Relaxed structures from a DFT study of Mo(CO)6 adsorbed on bare Cu2O(111)

They can include metastable forms and reference structures, such as a clean host or a free molecule. Learned potentials proposed many of the starting structures, and made any amorphous part.

A slab (C6Cu64MoO38), relaxed in r2SCAN+rVV10 with the first 48 atoms held:
109
Lattice="11.9648 0 0 -5.9824 10.3618 0 0 0 30" pbc="T T F"
O 3.5 1.739 5
O 9.482 1.739 5
O 0.509 6.92 5
O 6.491 6.92 5
Cu -1.04 2.603 5.627
Cu 4.942 2.603 5.627
Cu -4.031 7.784 5.627
Cu 1.951 7.784 5.627
Cu 3.378 0.077 5.687
Cu 9.361 0.077 5.687
Cu 2.124 2.662 5.716
Cu 8.107 2.662 5.716
Cu 0.387 5.258 5.687
Cu 6.369 5.258 5.687
Cu -0.867 7.843 5.716
Cu 5.116 7.843 5.716
O 0.505 3.472 6.111
O 6.487 3.472 6.111
O -2.486 8.653 6.111
O 3.496 8.653 6.111
Cu -2.011 4.684 6.224
Cu 3.971 4.684 6.224
Cu -5.002 9.865 6.224
Cu 0.98 9.865 6.224
O -0.15 0.395 7.472
O 5.833 0.395 7.472
O -3.141 5.576 7.472
O 2.841 5.576 7.472
Cu 0.05 3.676 7.914
Cu 6.032 3.676 7.914
Cu -2.941 8.857 7.914
Cu 3.041 8.857 7.914
Cu 1.334 1.229 8.211
Cu 4.325 1.218 8.158
Cu 7.316 1.229 8.211
Cu 10.307 1.218 8.158
Cu -1.658 6.41 8.211
Cu 1.334 6.399 8.158
Cu 4.325 6.41 8.211
Cu 7.316 6.399 8.158
Cu 2.772 3.872 8.253
Cu 8.754 3.872 8.253
Cu -0.219 9.053 8.253
Cu 5.763 9.053 8.253
O 2.842 2.11 8.836
O 8.824 2.11 8.836
O -0.149 7.291 8.836
O 5.833 7.291 8.836
O -0.335 3.808 9.742
O -3.25 9.191 9.73
O 5.843 3.686 9.767
O 2.718 9.028 9.754
Cu 1.225 4.654 10.285
Cu 7.27 4.751 10.313
Cu 2.768 7.259 10.322
Cu 4.324 4.548 10.389
Cu -1.772 4.786 10.39
Cu -3.244 7.463 10.375
Cu 4.242 9.869 10.43
Cu -4.775 9.991 10.393
Cu 5.807 1.992 10.535
Cu -0.301 2.102 10.494
Cu 1.232 9.832 10.543
Cu -1.727 9.92 10.507
Cu 2.694 2.281 10.648
Cu 5.534 6.973 10.607
Cu 8.851 1.907 10.656
Cu -0.286 7.361 10.659
O 2.796 5.478 10.86
O -3.249 5.742 10.995
O 11.692 0.38 11.172
O 5.743 0.307 11.333
O 2.58 2.639 12.439
O 5.262 6.62 12.397
O 8.974 1.682 12.483
Cu 1.901 5.865 12.482
O -0.533 7.489 12.481
Cu 8.453 4.709 12.557
Cu -2.15 8.334 12.68
Cu 4.375 2.963 12.777
Cu 6.684 7.662 12.808
Cu 5.328 9.811 12.844
Cu 10.209 2.974 12.921
Cu 1.015 3.497 12.888
Cu 5.884 4.973 12.929
Cu 7.459 2.584 12.983
Cu -0.506 5.715 12.966
Cu 3.885 7.696 12.998
Cu 1.111 8.089 13.023
Cu 2.885 10.281 12.989
Cu 5.048 0.274 13.103
O -3.873 8.718 13.324
Cu 2.713 1.063 13.399
O 5.954 3.306 13.612
O -0.524 4.057 13.643
O 2.611 8.692 13.785
C -4.102 9.827 14.04
O -5.293 10.144 14.277
C 5.739 0.407 14.956
O 6.858 0.678 15.119
C -1.775 8.277 15.457
Mo -2.197 10.289 15.511
O -1.541 7.16 15.565
C 3.337 1.928 15.705
O 3.107 3.029 15.919
C -3.764 9.843 16.754
C 4.79 0.022 17.235
O -4.585 9.587 17.5
O 5.362 0.106 18.221

A slab (C6Cu64MoO38), relaxed in r2SCAN+rVV10 with the first 48 atoms held:
109
Lattice="11.9648 0 0 -5.9824 10.3618 0 0 0 30" pbc="T T F"
O 3.5 1.739 5
O 9.482 1.739 5
O 0.509 6.92 5
O 6.491 6.92 5
Cu -1.04 2.603 5.627
Cu 4.942 2.603 5.627
Cu -4.031 7.784 5.627
Cu 1.951 7.784 5.627
Cu 3.378 0.077 5.687
Cu 9.361 0.077 5.687
Cu 2.124 2.662 5.716
Cu 8.107 2.662 5.716
Cu 0.387 5.258 5.687
Cu 6.369 5.258 5.687
Cu -0.867 7.843 5.716
Cu 5.116 7.843 5.716
O 0.505 3.472 6.111
O 6.487 3.472 6.111
O -2.486 8.653 6.111
O 3.496 8.653 6.111
Cu -2.011 4.684 6.224
Cu 3.971 4.684 6.224
Cu -5.002 9.865 6.224
Cu 0.98 9.865 6.224
O -0.15 0.395 7.472
O 5.833 0.395 7.472
O -3.141 5.576 7.472
O 2.841 5.576 7.472
Cu 0.05 3.676 7.914
Cu 6.032 3.676 7.914
Cu -2.941 8.857 7.914
Cu 3.041 8.857 7.914
Cu 1.334 1.229 8.211
Cu 4.325 1.218 8.158
Cu 7.316 1.229 8.211
Cu 10.307 1.218 8.158
Cu -1.658 6.41 8.211
Cu 1.334 6.399 8.158
Cu 4.325 6.41 8.211
Cu 7.316 6.399 8.158
Cu 2.772 3.872 8.253
Cu 8.754 3.872 8.253
Cu -0.219 9.053 8.253
Cu 5.763 9.053 8.253
O 2.842 2.11 8.836
O 8.824 2.11 8.836
O -0.149 7.291 8.836
O 5.833 7.291 8.836
O -0.285 3.843 9.748
O 2.651 8.99 9.735
O -3.253 9.193 9.739
O 5.881 3.682 9.768
Cu 1.281 4.658 10.327
Cu -1.754 4.822 10.328
Cu 2.762 7.239 10.341
Cu -0.28 2.123 10.439
Cu 4.397 4.598 10.404
Cu 7.285 4.732 10.385
Cu -3.25 7.475 10.411
Cu 4.151 9.836 10.427
Cu -4.813 9.946 10.393
Cu 1.208 9.837 10.542
Cu -1.728 9.91 10.523
Cu 5.823 1.993 10.56
Cu 5.569 7.146 10.634
Cu 8.875 1.923 10.657
Cu 2.843 2.266 10.654
Cu -0.31 7.236 10.652
O 2.85 5.474 10.905
O -3.244 5.744 11.006
O 11.611 0.385 11.091
O 5.733 0.3 11.356
O 2.855 2.608 12.449
O 5.343 7.026 12.449
O 9.046 1.72 12.483
O -0.569 7.201 12.471
Cu 9.032 4.72 12.562
Cu 1.998 5.821 12.569
Cu -2.055 8.235 12.716
Cu 4.598 3.156 12.753
Cu 5.901 5.323 12.831
Cu 6.802 8.073 12.755
Cu 0.088 0.242 12.868
Cu 7.6 2.78 12.884
Cu 2.792 10.319 12.91
Cu -1.547 2.806 13.041
Cu 1.261 3.375 12.95
Cu -0.446 5.449 13.032
Cu 3.755 7.798 12.966
Cu 0.988 7.997 13.023
Cu 5.437 0.07 13.217
O -3.648 8.919 13.399
O 6.175 3.667 13.487
Cu 3.248 1.161 13.552
O 2.437 8.753 13.732
O -0.272 3.825 13.781
C -3.708 9.972 14.215
O 1.122 0.114 14.435
C 6.066 0.466 15.049
O 7.137 0.89 15.195
C -1.475 8.228 15.537
O -1.277 7.102 15.604
Mo -1.839 10.248 15.637
C 3.726 1.895 15.849
O 3.505 2.994 16.082
C -3.405 9.872 16.901
C -0.776 10.264 17.344
O -4.242 9.675 17.646
O -0.181 10.301 18.318

A slab (C6Cu64MoO38), relaxed in r2SCAN+rVV10 with the first 48 atoms held:
109
Lattice="11.9648 0 0 -5.9824 10.3618 0 0 0 30" pbc="T T F"
O 3.5 1.739 5
O 9.482 1.739 5
O 0.509 6.92 5
O 6.491 6.92 5
Cu -1.04 2.603 5.627
Cu 4.942 2.603 5.627
Cu -4.031 7.784 5.627
Cu 1.951 7.784 5.627
Cu 3.378 0.077 5.687
Cu 9.361 0.077 5.687
Cu 2.124 2.662 5.716
Cu 8.107 2.662 5.716
Cu 0.387 5.258 5.687
Cu 6.369 5.258 5.687
Cu -0.867 7.843 5.716
Cu 5.116 7.843 5.716
O 0.505 3.472 6.111
O 6.487 3.472 6.111
O -2.486 8.653 6.111
O 3.496 8.653 6.111
Cu -2.011 4.684 6.224
Cu 3.971 4.684 6.224
Cu -5.002 9.865 6.224
Cu 0.98 9.865 6.224
O -0.15 0.395 7.472
O 5.833 0.395 7.472
O -3.141 5.576 7.472
O 2.841 5.576 7.472
Cu 0.05 3.676 7.914
Cu 6.032 3.676 7.914
Cu -2.941 8.857 7.914
Cu 3.041 8.857 7.914
Cu 1.334 1.229 8.211
Cu 4.325 1.218 8.158
Cu 7.316 1.229 8.211
Cu 10.307 1.218 8.158
Cu -1.658 6.41 8.211
Cu 1.334 6.399 8.158
Cu 4.325 6.41 8.211
Cu 7.316 6.399 8.158
Cu 2.772 3.872 8.253
Cu 8.754 3.872 8.253
Cu -0.219 9.053 8.253
Cu 5.763 9.053 8.253
O 2.842 2.11 8.836
O 8.824 2.11 8.836
O -0.149 7.291 8.836
O 5.833 7.291 8.836
O -0.327 3.753 9.75
O -3.331 9.188 9.715
O 5.829 3.769 9.759
O 2.766 9.042 9.755
Cu 1.216 4.653 10.289
Cu 7.289 4.79 10.298
Cu 2.799 7.281 10.342
Cu 4.318 4.612 10.412
Cu -1.76 4.748 10.389
Cu -3.288 7.464 10.383
Cu -1.744 9.921 10.373
Cu 5.784 2.062 10.478
Cu 1.27 9.857 10.506
Cu 4.24 9.873 10.538
Cu -4.848 9.956 10.468
Cu -0.321 2.064 10.56
Cu 5.656 7.104 10.643
Cu 8.754 1.966 10.653
Cu 2.621 2.247 10.65
Cu -0.222 7.341 10.653
O 2.776 5.503 10.878
O -3.205 5.739 11.006
O 5.741 0.348 11.181
O 11.665 0.368 11.361
O 2.407 2.571 12.439
O 8.709 1.816 12.483
Cu 1.92 5.859 12.521
O 5.539 6.936 12.468
O -0.408 7.443 12.475
Cu -2.005 8.323 12.516
Cu 8.287 4.791 12.578
Cu 6.91 8.111 12.735
Cu 4.854 0.341 12.805
Cu 4.153 3.052 12.791
Cu 0.875 3.548 12.801
Cu 8.727 0.022 12.885
Cu 10.031 3.026 12.908
Cu 5.781 5.161 12.907
Cu 4.013 7.855 12.932
Cu 7.182 2.709 12.972
Cu -0.519 5.702 12.994
Cu 1.201 8.111 13.017
Cu 11.338 0.126 13.246
O -3.559 9.086 13.204
Cu 1.519 1.326 13.568
O 5.709 3.498 13.595
O -0.654 4.045 13.646
O 2.694 8.785 13.718
C -3.459 10.07 14.098
O 3.684 0.213 14.273
C 10.762 0.486 15.119
O 9.709 0.911 15.369
C 6.379 8.269 15.544
O 6.177 7.146 15.646
Mo -5.224 10.292 15.611
C 1.17 1.941 15.831
O 1.399 3.028 16.112
C -3.601 9.944 16.803
C 5.746 10.293 17.362
O -2.719 9.77 17.502
O 5.189 10.325 18.358

A slab (C6Cu64MoO38), relaxed in r2SCAN+rVV10 with the first 48 atoms held:
109
Lattice="11.9648 0 0 -5.9824 10.3618 0 0 0 30" pbc="T T F"
O 3.5 1.739 5
O 9.482 1.739 5
O 0.509 6.92 5
O 6.491 6.92 5
Cu -1.04 2.603 5.627
Cu 4.942 2.603 5.627
Cu -4.031 7.784 5.627
Cu 1.951 7.784 5.627
Cu 3.378 0.077 5.687
Cu 9.361 0.077 5.687
Cu 2.124 2.662 5.716
Cu 8.107 2.662 5.716
Cu 0.387 5.258 5.687
Cu 6.369 5.258 5.687
Cu -0.867 7.843 5.716
Cu 5.116 7.843 5.716
O 0.505 3.472 6.111
O 6.487 3.472 6.111
O -2.486 8.653 6.111
O 3.496 8.653 6.111
Cu -2.011 4.684 6.224
Cu 3.971 4.684 6.224
Cu -5.002 9.865 6.224
Cu 0.98 9.865 6.224
O -0.15 0.395 7.472
O 5.833 0.395 7.472
O -3.141 5.576 7.472
O 2.841 5.576 7.472
Cu 0.05 3.676 7.914
Cu 6.032 3.676 7.914
Cu -2.941 8.857 7.914
Cu 3.041 8.857 7.914
Cu 1.334 1.229 8.211
Cu 4.325 1.218 8.158
Cu 7.316 1.229 8.211
Cu 10.307 1.218 8.158
Cu -1.658 6.41 8.211
Cu 1.334 6.399 8.158
Cu 4.325 6.41 8.211
Cu 7.316 6.399 8.158
Cu 2.772 3.872 8.253
Cu 8.754 3.872 8.253
Cu -0.219 9.053 8.253
Cu 5.763 9.053 8.253
O 2.842 2.11 8.836
O 8.824 2.11 8.836
O -0.149 7.291 8.836
O 5.833 7.291 8.836
O -0.276 3.707 9.742
O 5.764 3.905 9.739
O 2.724 8.902 9.742
O -3.208 9.083 9.738
Cu -1.722 4.726 10.301
Cu 1.271 9.908 10.302
Cu -0.274 1.984 10.44
Cu 5.805 2.187 10.435
Cu 4.228 4.692 10.429
Cu 7.267 4.789 10.367
Cu 2.711 7.178 10.423
Cu -3.179 7.367 10.435
Cu -4.737 9.861 10.444
Cu -1.705 9.967 10.374
Cu 1.218 4.537 10.467
Cu 4.219 9.726 10.46
Cu 8.749 1.819 10.66
Cu 2.884 2.118 10.659
Cu -0.238 7.021 10.66
Cu 5.869 7.277 10.667
O 5.79 0.449 11.04
O -3.19 5.63 11.037
O 11.663 0.262 11.15
O 2.679 5.463 11.121
Cu 8.987 4.383 12.441
O 8.639 1.431 12.483
O 2.956 2.136 12.493
O -0.36 6.662 12.485
O 5.941 7.26 12.509
Cu 0.047 9.578 12.456
Cu 2.969 0.295 12.731
Cu 1.212 2.719 12.731
Cu 4.549 3.052 12.729
Cu -4.477 8.222 12.808
Cu 0.309 0.206 12.918
Cu 7.328 2.67 12.871
Cu -0.483 4.865 12.886
Cu 3.368 5.369 12.887
Cu 5.947 5.446 12.864
Cu 4.229 7.801 12.903
Cu -1.678 7.897 12.856
Cu 2.552 9.997 12.907
Cu 10.157 2.36 12.97
Cu 1.183 7.537 12.984
O -2.972 8.996 13.45
O 6.037 3.756 13.492
O -0.333 3.196 13.566
O 2.662 8.335 13.616
O 2.813 4.786 14.772
O 0.516 0.406 14.887
O 5.14 0.771 15.261
C 2.689 3.789 15.348
C 1.277 1.081 15.448
C 4.21 1.27 15.691
Mo 2.559 2.167 16.576
C 0.92 3.052 17.448
C 3.828 3.189 17.854
O 0.002 3.543 17.91
C 2.509 0.644 17.968
O 4.516 3.74 18.574
O -3.494 10.18 18.753

A slab (C6Cu64MoO38), relaxed in r2SCAN+rVV10 with the first 48 atoms held:
109
Lattice="11.9648 0 0 -5.9824 10.3618 0 0 0 30" pbc="T T F"
O 3.5 1.739 5
O 9.482 1.739 5
O 0.509 6.92 5
O 6.491 6.92 5
Cu -1.04 2.603 5.627
Cu 4.942 2.603 5.627
Cu -4.031 7.784 5.627
Cu 1.951 7.784 5.627
Cu 3.378 0.077 5.687
Cu 9.361 0.077 5.687
Cu 2.124 2.662 5.716
Cu 8.107 2.662 5.716
Cu 0.387 5.258 5.687
Cu 6.369 5.258 5.687
Cu -0.867 7.843 5.716
Cu 5.116 7.843 5.716
O 0.505 3.472 6.111
O 6.487 3.472 6.111
O -2.486 8.653 6.111
O 3.496 8.653 6.111
Cu -2.011 4.684 6.224
Cu 3.971 4.684 6.224
Cu -5.002 9.865 6.224
Cu 0.98 9.865 6.224
O -0.15 0.395 7.472
O 5.833 0.395 7.472
O -3.141 5.576 7.472
O 2.841 5.576 7.472
Cu 0.05 3.676 7.914
Cu 6.032 3.676 7.914
Cu -2.941 8.857 7.914
Cu 3.041 8.857 7.914
Cu 1.334 1.229 8.211
Cu 4.325 1.218 8.158
Cu 7.316 1.229 8.211
Cu 10.307 1.218 8.158
Cu -1.658 6.41 8.211
Cu 1.334 6.399 8.158
Cu 4.325 6.41 8.211
Cu 7.316 6.399 8.158
Cu 2.772 3.872 8.253
Cu 8.754 3.872 8.253
Cu -0.219 9.053 8.253
Cu 5.763 9.053 8.253
O 2.842 2.11 8.836
O 8.824 2.11 8.836
O -0.149 7.291 8.836
O 5.833 7.291 8.836
O 5.614 3.738 9.733
O -0.301 3.858 9.741
O -3.276 9.166 9.719
O 2.865 8.967 9.768
Cu 7.104 4.698 10.265
Cu -1.823 4.754 10.33
Cu -1.662 9.88 10.304
Cu 5.771 2.017 10.414
Cu 1.222 4.731 10.385
Cu 2.841 7.25 10.431
Cu -3.37 7.427 10.358
Cu 1.374 9.82 10.425
Cu -4.755 10.006 10.442
Cu -0.304 2.161 10.493
Cu 4.171 4.654 10.485
Cu 4.31 9.841 10.544
Cu 2.629 2.308 10.648
Cu -0.597 7.212 10.623
Cu 8.723 1.934 10.662
Cu 5.763 7.128 10.655
O 8.591 5.648 10.852
O 5.855 0.278 11.069
O 2.704 5.571 11.145
O -0.244 0.456 11.227
O -1.334 7.273 12.332
Cu 4.697 0.581 12.545
O 8.619 1.717 12.486
O 2.394 2.605 12.458
Cu 8.392 4.7 12.479
O 5.806 6.969 12.472
Cu 1.417 5.955 12.593
Cu 5.89 5.165 12.844
Cu 7.058 8.286 12.79
Cu 3.084 10.245 12.77
Cu 7.122 2.679 12.936
Cu 4.137 2.997 12.885
Cu 0.807 3.437 12.893
Cu -1.014 5.557 12.943
Cu 4.373 8.166 12.891
Cu -2.435 8.652 12.89
Cu 2.354 0.84 12.961
Cu 9.956 2.896 12.951
Cu 0.133 8.126 12.963
Cu 11.489 0.045 13.078
O 5.693 3.533 13.592
O 1.609 8.99 13.62
O -3.85 9.539 13.587
O -0.737 3.939 13.673
O 2.604 6.98 13.867
C 2.652 8.243 13.909
C -0.267 0.487 14.998
O 0.514 1.309 15.254
Mo 4.2 9.453 15.342
C 8.841 0.643 15.396
C 5.469 7.832 15.417
O 8.08 1.484 15.544
O 6.151 6.928 15.573
C 2.839 8.416 16.45
O 2.089 7.883 17.123
C 4.867 9.953 17.156
O 5.259 10.231 18.192

A slab (C6Cu64MoO38), relaxed in r2SCAN+rVV10 with the first 48 atoms held:
109
Lattice="11.9648 0 0 -5.9824 10.3618 0 0 0 30" pbc="T T F"
O 3.5 1.739 5
O 9.482 1.739 5
O 0.509 6.92 5
O 6.491 6.92 5
Cu -1.04 2.603 5.627
Cu 4.942 2.603 5.627
Cu -4.031 7.784 5.627
Cu 1.951 7.784 5.627
Cu 3.378 0.077 5.687
Cu 9.361 0.077 5.687
Cu 2.124 2.662 5.716
Cu 8.107 2.662 5.716
Cu 0.387 5.258 5.687
Cu 6.369 5.258 5.687
Cu -0.867 7.843 5.716
Cu 5.116 7.843 5.716
O 0.505 3.472 6.111
O 6.487 3.472 6.111
O -2.486 8.653 6.111
O 3.496 8.653 6.111
Cu -2.011 4.684 6.224
Cu 3.971 4.684 6.224
Cu -5.002 9.865 6.224
Cu 0.98 9.865 6.224
O -0.15 0.395 7.472
O 5.833 0.395 7.472
O -3.141 5.576 7.472
O 2.841 5.576 7.472
Cu 0.05 3.676 7.914
Cu 6.032 3.676 7.914
Cu -2.941 8.857 7.914
Cu 3.041 8.857 7.914
Cu 1.334 1.229 8.211
Cu 4.325 1.218 8.158
Cu 7.316 1.229 8.211
Cu 10.307 1.218 8.158
Cu -1.658 6.41 8.211
Cu 1.334 6.399 8.158
Cu 4.325 6.41 8.211
Cu 7.316 6.399 8.158
Cu 2.772 3.872 8.253
Cu 8.754 3.872 8.253
Cu -0.219 9.053 8.253
Cu 5.763 9.053 8.253
O 2.842 2.11 8.836
O 8.824 2.11 8.836
O -0.149 7.291 8.836
O 5.833 7.291 8.836
O -0.364 3.822 9.724
O 5.676 3.768 9.745
O -3.257 9.173 9.714
O 2.908 8.933 9.788
Cu 5.821 2.007 10.337
Cu 7.149 4.742 10.31
Cu 1.132 4.661 10.426
Cu -1.834 4.767 10.353
Cu 2.779 7.19 10.385
Cu -3.28 7.455 10.414
Cu 1.395 9.77 10.411
Cu -1.669 9.865 10.366
Cu -0.306 2.128 10.462
Cu 4.205 4.654 10.453
Cu -4.74 9.987 10.454
Cu 2.669 2.288 10.649
Cu -0.437 7.154 10.638
Cu 4.322 9.837 10.581
Cu 8.618 1.914 10.652
Cu 5.861 7.238 10.665
O 8.624 5.69 10.928
O 5.877 0.255 11.014
O 2.659 5.474 11.091
O -0.226 0.444 11.23
O -0.775 7.043 12.438
Cu 5.03 0.974 12.535
O 8.378 1.687 12.466
O 2.471 2.537 12.468
Cu 8.461 4.684 12.528
O 6.015 7.175 12.483
Cu 2.775 6.153 12.783
Cu -4.55 8.356 12.752
Cu -1.994 8.371 12.81
Cu 2.624 0.752 12.88
Cu 0.763 3.079 12.87
Cu -0.886 5.27 12.929
Cu 5.955 5.37 12.877
Cu 9.322 0.1 12.969
Cu 9.815 2.729 12.962
Cu 6.971 2.761 12.974
Cu 4.124 3.156 12.984
Cu 0.714 7.938 12.968
Cu 4.826 8.531 13.094
Cu -0.212 0.496 13.153
O -3.287 9.436 13.483
O -0.763 3.627 13.659
O 5.657 3.777 13.671
O 2.067 8.952 13.693
C 3.133 8.378 14.192
O 3.204 7.103 14.314
C 0.142 0.752 15.085
O 1.022 1.443 15.399
C 9.082 0.879 15.478
Mo 4.537 9.773 15.482
O 8.257 1.66 15.618
C 5.885 8.215 15.58
O 6.599 7.335 15.722
C 3.302 8.712 16.694
C 11.147 0.102 17.258
O 2.628 8.15 17.421
O 11.503 0.484 18.273

A slab (C6Cu64MoO38), relaxed in r2SCAN+rVV10 with the first 48 atoms held:
109
Lattice="11.9648 0 0 -5.9824 10.3618 0 0 0 30" pbc="T T F"
O 3.5 1.739 5
O 9.482 1.739 5
O 0.509 6.92 5
O 6.491 6.92 5
Cu -1.04 2.603 5.627
Cu 4.942 2.603 5.627
Cu -4.031 7.784 5.627
Cu 1.951 7.784 5.627
Cu 3.378 0.077 5.687
Cu 9.361 0.077 5.687
Cu 2.124 2.662 5.716
Cu 8.107 2.662 5.716
Cu 0.387 5.258 5.687
Cu 6.369 5.258 5.687
Cu -0.867 7.843 5.716
Cu 5.116 7.843 5.716
O 0.505 3.472 6.111
O 6.487 3.472 6.111
O -2.486 8.653 6.111
O 3.496 8.653 6.111
Cu -2.011 4.684 6.224
Cu 3.971 4.684 6.224
Cu -5.002 9.865 6.224
Cu 0.98 9.865 6.224
O -0.15 0.395 7.472
O 5.833 0.395 7.472
O -3.141 5.576 7.472
O 2.841 5.576 7.472
Cu 0.05 3.676 7.914
Cu 6.032 3.676 7.914
Cu -2.941 8.857 7.914
Cu 3.041 8.857 7.914
Cu 1.334 1.229 8.211
Cu 4.325 1.218 8.158
Cu 7.316 1.229 8.211
Cu 10.307 1.218 8.158
Cu -1.658 6.41 8.211
Cu 1.334 6.399 8.158
Cu 4.325 6.41 8.211
Cu 7.316 6.399 8.158
Cu 2.772 3.872 8.253
Cu 8.754 3.872 8.253
Cu -0.219 9.053 8.253
Cu 5.763 9.053 8.253
O 2.842 2.11 8.836
O 8.824 2.11 8.836
O -0.149 7.291 8.836
O 5.833 7.291 8.836
O -0.365 3.772 9.733
O -3.424 9.212 9.689
O 5.779 3.804 9.757
O 2.856 9.009 9.754
Cu 1.223 4.622 10.229
Cu 7.252 4.804 10.296
Cu 2.84 7.246 10.329
Cu -1.788 9.898 10.259
Cu 5.815 2.052 10.357
Cu 4.273 4.647 10.435
Cu -1.79 4.787 10.369
Cu -3.367 7.502 10.399
Cu 1.321 9.825 10.391
Cu -4.881 10.037 10.53
Cu -0.386 2.127 10.621
Cu 2.616 2.315 10.649
Cu -0.49 7.413 10.647
Cu 4.285 9.899 10.573
Cu 8.718 1.967 10.664
Cu 5.754 7.177 10.659
O 5.766 0.295 10.957
O 2.728 5.51 10.954
O -3.249 5.761 10.992
O 11.635 0.462 11.457
Cu 1.461 5.927 12.3
Cu 4.674 0.78 12.419
O 2.324 2.662 12.448
O 8.6 1.829 12.509
O 5.676 7.07 12.496
O -0.892 7.671 12.452
Cu 8.237 4.849 12.585
Cu 8.592 0 12.738
Cu 4.036 7.948 12.661
Cu 0.743 3.573 12.811
Cu 0.835 8.188 12.793
Cu 6.989 8.328 12.81
Cu -2.321 8.757 12.848
Cu 2.342 0.862 12.872
Cu 7.065 2.751 12.947
Cu 4.054 3.101 12.884
Cu 9.908 3.08 12.867
Cu 5.774 5.263 12.871
Cu -0.859 5.886 12.926
Cu 5.148 10.161 13.23
O 2.482 8.648 13.31
O -0.808 4.195 13.525
O -3.814 9.538 13.491
O 5.627 3.611 13.587
C -0.168 0.78 14.746
O 0.561 1.69 14.707
O 4.11 6.693 15.255
C 4.355 7.809 15.3
C 8.858 0.015 15.744
O 7.779 0.388 15.713
Mo 4.821 9.727 16.005
C 6.738 9.031 16.311
O -4.185 8.627 16.529
C 11.101 0.982 17.201
C 4.309 8.885 17.769
O -0.714 1.858 17.916
O 4.054 8.448 18.793
